Relaxed structures from a DFT study of Ta on Rh's site in Rh (Fm-3m)

They can include metastable forms and reference structures, such as a clean host or a free molecule. Learned potentials proposed many of the starting structures, and made any amorphous part.

A periodic cell (Rh215Ta), relaxed in r2SCAN:
216
Lattice="0 11.4064 11.4064 11.4064 0 11.4064 11.4064 11.4064 0" pbc="T T T"
Ta 0 0 0
Rh 1.902 1.902 0
Rh 3.826 3.826 0
Rh 5.703 5.703 0
Rh 7.58 7.58 0
Rh 9.505 9.505 0
Rh 1.902 0 1.902
Rh 0 1.902 1.902
Rh 3.802 1.903 1.903
Rh 1.903 3.802 1.903
Rh 5.705 3.802 1.904
Rh 3.802 5.705 1.904
Rh 7.605 5.701 1.904
Rh 5.701 7.605 1.904
Rh 9.504 7.604 1.903
Rh 7.604 9.504 1.903
Rh 11.406 9.505 1.902
Rh 9.505 11.406 1.902
Rh 3.826 0 3.826
Rh 1.903 1.903 3.802
Rh 5.705 1.904 3.802
Rh 0 3.826 3.826
Rh 3.8 3.8 3.8
Rh 7.604 3.803 3.803
Rh 1.904 5.705 3.802
Rh 5.703 5.703 3.803
Rh 9.503 5.701 3.802
Rh 3.803 7.604 3.803
Rh 7.606 7.606 3.8
Rh 11.406 7.58 3.826
Rh 5.701 9.503 3.802
Rh 9.504 9.504 3.802
Rh 7.58 11.406 3.826
Rh 11.406 11.406 3.801
Rh 5.703 0 5.703
Rh 3.802 1.904 5.705
Rh 7.605 1.904 5.701
Rh 1.904 3.802 5.705
Rh 5.703 3.803 5.703
Rh 9.503 3.802 5.701
Rh 0 5.703 5.703
Rh 3.803 5.703 5.703
Rh 7.603 5.703 5.703
Rh 11.406 5.703 5.703
Rh 1.904 7.605 5.701
Rh 5.703 7.603 5.703
Rh 9.503 7.605 5.705
Rh 13.31 7.605 5.705
Rh 3.802 9.503 5.701
Rh 7.605 9.503 5.705
Rh 11.406 9.506 5.7
Rh 15.208 9.503 5.705
Rh 5.703 11.406 5.703
Rh 9.506 11.406 5.7
Rh 13.307 11.406 5.7
Rh 7.605 13.31 5.705
Rh 11.406 13.307 5.7
Rh 9.503 15.208 5.705
Rh 7.58 0 7.58
Rh 5.701 1.904 7.605
Rh 9.504 1.903 7.604
Rh 3.803 3.803 7.604
Rh 7.606 3.8 7.606
Rh 11.406 3.826 7.58
Rh 1.904 5.701 7.605
Rh 5.703 5.703 7.603
Rh 9.503 5.705 7.605
Rh 13.31 5.705 7.605
Rh 0 7.58 7.58
Rh 3.8 7.606 7.606
Rh 7.604 7.604 7.604
Rh 11.406 7.606 7.606
Rh 15.209 7.604 7.604
Rh 1.903 9.504 7.604
Rh 5.705 9.503 7.605
Rh 9.506 9.506 7.605
Rh 13.307 9.506 7.605
Rh 17.108 9.503 7.605
Rh 3.826 11.406 7.58
Rh 7.606 11.406 7.606
Rh 11.406 11.406 7.605
Rh 15.207 11.406 7.606
Rh 5.705 13.31 7.605
Rh 9.506 13.307 7.605
Rh 13.307 13.307 7.605
Rh 7.604 15.209 7.604
Rh 11.406 15.207 7.606
Rh 9.503 17.108 7.605
Rh 9.505 0 9.505
Rh 7.604 1.903 9.504
Rh 11.406 1.902 9.505
Rh 5.701 3.802 9.503
Rh 9.504 3.802 9.504
Rh 3.802 5.701 9.503
Rh 7.605 5.705 9.503
Rh 11.406 5.7 9.506
Rh 15.208 5.705 9.503
Rh 1.903 7.604 9.504
Rh 5.705 7.605 9.503
Rh 9.506 7.605 9.506
Rh 13.307 7.605 9.506
Rh 17.108 7.605 9.503
Rh 0 9.505 9.505
Rh 3.802 9.504 9.504
Rh 7.605 9.506 9.506
Rh 11.406 9.505 9.505
Rh 15.208 9.506 9.506
Rh 1.902 11.406 9.505
Rh 5.7 11.406 9.506
Rh 9.505 11.406 9.505
Rh 13.307 11.406 9.505
Rh 17.112 11.406 9.506
Rh 7.605 13.307 9.506
Rh 11.406 13.307 9.505
Rh 15.208 13.307 9.506
Rh 5.705 15.208 9.503
Rh 9.506 15.208 9.506
Rh 13.307 15.208 9.506
Rh 7.605 17.108 9.503
Rh 11.406 17.112 9.506
Rh 9.505 1.902 11.406
Rh 7.58 3.826 11.406
Rh 11.406 3.801 11.406
Rh 5.703 5.703 11.406
Rh 9.506 5.7 11.406
Rh 13.307 5.7 11.406
Rh 3.826 7.58 11.406
Rh 7.606 7.606 11.406
Rh 11.406 7.605 11.406
Rh 15.207 7.606 11.406
Rh 1.902 9.505 11.406
Rh 5.7 9.506 11.406
Rh 9.505 9.505 11.406
Rh 13.307 9.505 11.406
Rh 17.112 9.506 11.406
Rh 3.801 11.406 11.406
Rh 7.605 11.406 11.406
Rh 11.406 11.406 11.406
Rh 15.208 11.406 11.406
Rh 19.012 11.406 11.406
Rh 5.7 13.307 11.406
Rh 9.505 13.307 11.406
Rh 13.307 13.307 11.406
Rh 17.112 13.307 11.406
Rh 7.606 15.207 11.406
Rh 11.406 15.208 11.406
Rh 15.207 15.207 11.406
Rh 9.506 17.112 11.406
Rh 13.307 17.112 11.406
Rh 11.406 19.012 11.406
Rh 7.605 5.705 13.31
Rh 11.406 5.7 13.307
Rh 5.705 7.605 13.31
Rh 9.506 7.605 13.307
Rh 13.307 7.605 13.307
Rh 7.605 9.506 13.307
Rh 11.406 9.505 13.307
Rh 15.208 9.506 13.307
Rh 5.7 11.406 13.307
Rh 9.505 11.406 13.307
Rh 13.307 11.406 13.307
Rh 17.112 11.406 13.307
Rh 7.605 13.307 13.307
Rh 11.406 13.307 13.307
Rh 15.208 13.307 13.307
Rh 19.011 13.309 13.309
Rh 9.506 15.208 13.307
Rh 13.307 15.208 13.307
Rh 17.108 15.208 13.31
Rh 20.91 15.209 13.309
Rh 11.406 17.112 13.307
Rh 15.208 17.108 13.31
Rh 13.309 19.011 13.309
Rh 15.209 20.91 13.309
Rh 9.503 5.705 15.208
Rh 7.604 7.604 15.209
Rh 11.406 7.606 15.207
Rh 5.705 9.503 15.208
Rh 9.506 9.506 15.208
Rh 13.307 9.506 15.208
Rh 7.606 11.406 15.207
Rh 11.406 11.406 15.208
Rh 15.207 11.406 15.207
Rh 9.506 13.307 15.208
Rh 13.307 13.307 15.208
Rh 17.108 13.31 15.208
Rh 20.91 13.309 15.209
Rh 11.406 15.207 15.207
Rh 15.209 15.209 15.209
Rh 19.013 15.206 15.206
Rh 13.31 17.108 15.208
Rh 17.11 17.11 15.21
Rh 15.206 19.013 15.206
Rh 13.309 20.91 15.209
Rh 9.503 7.605 17.108
Rh 7.605 9.503 17.108
Rh 11.406 9.506 17.112
Rh 9.506 11.406 17.112
Rh 13.307 11.406 17.112
Rh 11.406 13.307 17.112
Rh 15.208 13.31 17.108
Rh 13.31 15.208 17.108
Rh 17.11 15.21 17.11
Rh 15.21 17.11 17.11
Rh 19.009 17.11 17.11
Rh 17.11 19.009 17.11
Rh 11.406 11.406 19.012
Rh 13.309 13.309 19.011
Rh 15.206 15.206 19.013
Rh 17.11 17.11 19.009
Rh 19.013 19.013 19.013
Rh 20.91 20.91 19.011
Rh 15.209 13.309 20.91
Rh 13.309 15.209 20.91
Rh 20.91 19.011 20.91
Rh 19.011 20.91 20.91
